Relaxed structures: HgBi2

Films of HgBi2 were cut with (0001), (10-10), (11-20) or (10-11) faces. Each has the bulk's composition, and bare surfaces. Indices refer to the conventional cell of the ordered crystal (P-3m1). On the cubic axes of the simpler crystal in which Hg and Bi aren't told apart, (0001) is of the type {111}, (10-10) is of the type {211}, (11-20) is of the type {110} and (10-11) is of the type {221}. The in-plane lattice was held at the bulk's, and all atoms relaxed.

HgBi2 (P-3m1), relaxed in r2SCAN+D4:
{"group": "P-3m1", "cell": {"a": 4.501, "c": 5.602}, "sites": [["Bi", "2d", "1/3", "2/3", 0.3496], ["Hg", "1a", 0, 0, 0]]}

The (0001) surface of HgBi2 (P-3m1), 10.7 Å film, relaxed in r2SCAN:
6
Lattice="4.509 0 0 -2.2545 3.9049 0 0 0 21.9035" pbc="T T F"
Bi 2.254 1.302 6.918
Hg 0 0 8.253
Bi 0 2.603 9.957
Bi 2.254 1.302 11.946
Hg 0 0 13.65
Bi 0 2.603 14.986

The (0001) surface of HgBi2 (P-3m1), 10.7 Å film, relaxed in PBEsol:
6
Lattice="4.4965 0 0 -2.2482 3.8941 0 0 0 21.9035" pbc="T T F"
Bi 2.248 1.298 7.052
Hg 0 0 8.356
Bi 0 2.596 9.929
Bi 2.248 1.298 11.974
Hg 0 0 13.547
Bi 0 2.596 14.851

The (0001) surface of HgBi2 (P-3m1), 10.7 Å film, relaxed in r2SCAN+D4:
6
Lattice="4.5007 0 0 -2.2503 3.8977 0 0 0 21.9035" pbc="T T F"
Bi 2.25 1.299 6.938
Hg 0 0 8.278
Bi 0 2.598 9.96
Bi 2.25 1.299 11.944
Hg 0 0 13.625
Bi 0 2.598 14.965

The (10-10) surface of HgBi2 (P-3m1), 7.8 Å film, relaxed in r2SCAN:
6
Lattice="4.509 0 0 0 5.781 0 0 0 19.4663" pbc="T T F"
Bi 0 1.191 6.772
Hg 2.254 5.382 7.76
Bi 0 3.509 8.67
Bi 2.254 2.272 10.797
Hg 0 0.399 11.706
Bi 2.254 4.591 12.694

The (10-10) surface of HgBi2 (P-3m1), 7.8 Å film, relaxed in PBEsol:
6
Lattice="4.4965 0 0 0 5.2877 0 0 0 19.4663" pbc="T T F"
Bi 0 1.342 6.685
Hg 2.248 5.164 7.767
Bi 0 3.484 8.762
Bi 2.248 1.804 10.704
Hg 0 0.124 11.699
Bi 2.248 3.946 12.781

The (10-10) surface of HgBi2 (P-3m1), 7.8 Å film, relaxed in r2SCAN+D4:
6
Lattice="4.5007 0 0 0 5.602 0 0 0 19.4663" pbc="T T F"
Bi 0 1.284 6.724
Hg 2.25 5.325 7.749
Bi 0 3.521 8.7
Bi 2.25 2.081 10.766
Hg 0 0.277 11.717
Bi 2.25 4.318 12.742

The (11-20) surface of HgBi2 (P-3m1), 9.0 Å film, relaxed in r2SCAN:
12
Lattice="5.781 0 0 0 7.8097 0 0 0 19.72" pbc="T T F"
Bi 3.721 1.872 6.27
Bi 2.06 5.938 6.27
Hg 0 3.905 6.447
Hg 0 0 6.922
Bi 2.121 2.612 8.751
Bi 3.66 5.198 8.751
Bi 3.66 1.293 10.969
Bi 2.121 6.517 10.969
Hg 0 3.905 12.798
Hg 0 0 13.273
Bi 2.06 2.033 13.45
Bi 3.721 5.777 13.45

The (11-20) surface of HgBi2 (P-3m1), 9.0 Å film, relaxed in PBEsol:
12
Lattice="5.2877 0 0 0 7.7881 0 0 0 19.72" pbc="T T F"
Bi 3.166 1.79 6.367
Hg 0 3.894 6.374
Bi 2.122 5.998 6.367
Hg 0 0 7.145
Bi 1.744 2.671 8.907
Bi 3.544 5.117 8.907
Bi 3.544 1.223 10.813
Bi 1.744 6.565 10.813
Hg 0 3.894 12.575
Hg 0 0 13.346
Bi 2.122 2.104 13.353
Bi 3.166 5.684 13.353

The (11-20) surface of HgBi2 (P-3m1), 9.0 Å film, relaxed in r2SCAN+D4:
12
Lattice="5.602 0 0 0 7.7954 0 0 0 19.72" pbc="T T F"
Bi 3.535 1.859 6.291
Bi 2.067 5.937 6.291
Hg 0 3.898 6.41
Hg 0 0 6.968
Bi 1.993 2.63 8.802
Bi 3.61 5.166 8.802
Bi 3.61 1.268 10.918
Bi 1.993 6.527 10.918
Hg 0 3.898 12.752
Hg 0 0 13.31
Bi 2.067 2.039 13.429
Bi 3.535 5.756 13.429

The (10-11) surface of HgBi2 (P-3m1), 9.4 Å film, relaxed in r2SCAN:
9
Lattice="4.509 0 0 -2.2545 6.9735 0 0 0 21.3504" pbc="T T F"
Bi 0 5.92 6.361
Hg 2.254 1.763 7.308
Bi 2.254 4.713 8.036
Bi 0 1.962 9.847
Hg 0 4.832 10.675
Bi 2.254 0.729 11.503
Bi 2.254 4.951 13.315
Hg 0 0.928 14.043
Bi 0 3.745 14.989

The (10-11) surface of HgBi2 (P-3m1), 9.4 Å film, relaxed in PBEsol:
9
Lattice="4.4965 0 0 -2.2482 6.5667 0 0 0 21.3504" pbc="T T F"
Bi 0 5.512 6.431
Hg 2.248 1.651 7.427
Bi 2.248 4.495 8.217
Bi 0 1.782 9.786
Hg 0 4.551 10.675
Bi 2.248 0.753 11.565
Bi 2.248 4.607 13.134
Hg 0 0.883 13.924
Bi 0 3.589 14.919

The (10-11) surface of HgBi2 (P-3m1), 9.4 Å film, relaxed in r2SCAN+D4:
9
Lattice="4.5007 0 0 -2.2503 6.8279 0 0 0 21.3504" pbc="T T F"
Bi 0 5.838 6.339
Hg 2.25 1.798 7.289
Bi 2.25 4.696 8.059
Bi 0 1.894 9.823
Hg 0 4.732 10.675
Bi 2.25 0.741 11.528
Bi 2.25 4.767 13.291
Hg 0 0.837 14.061
Bi 0 3.625 15.011
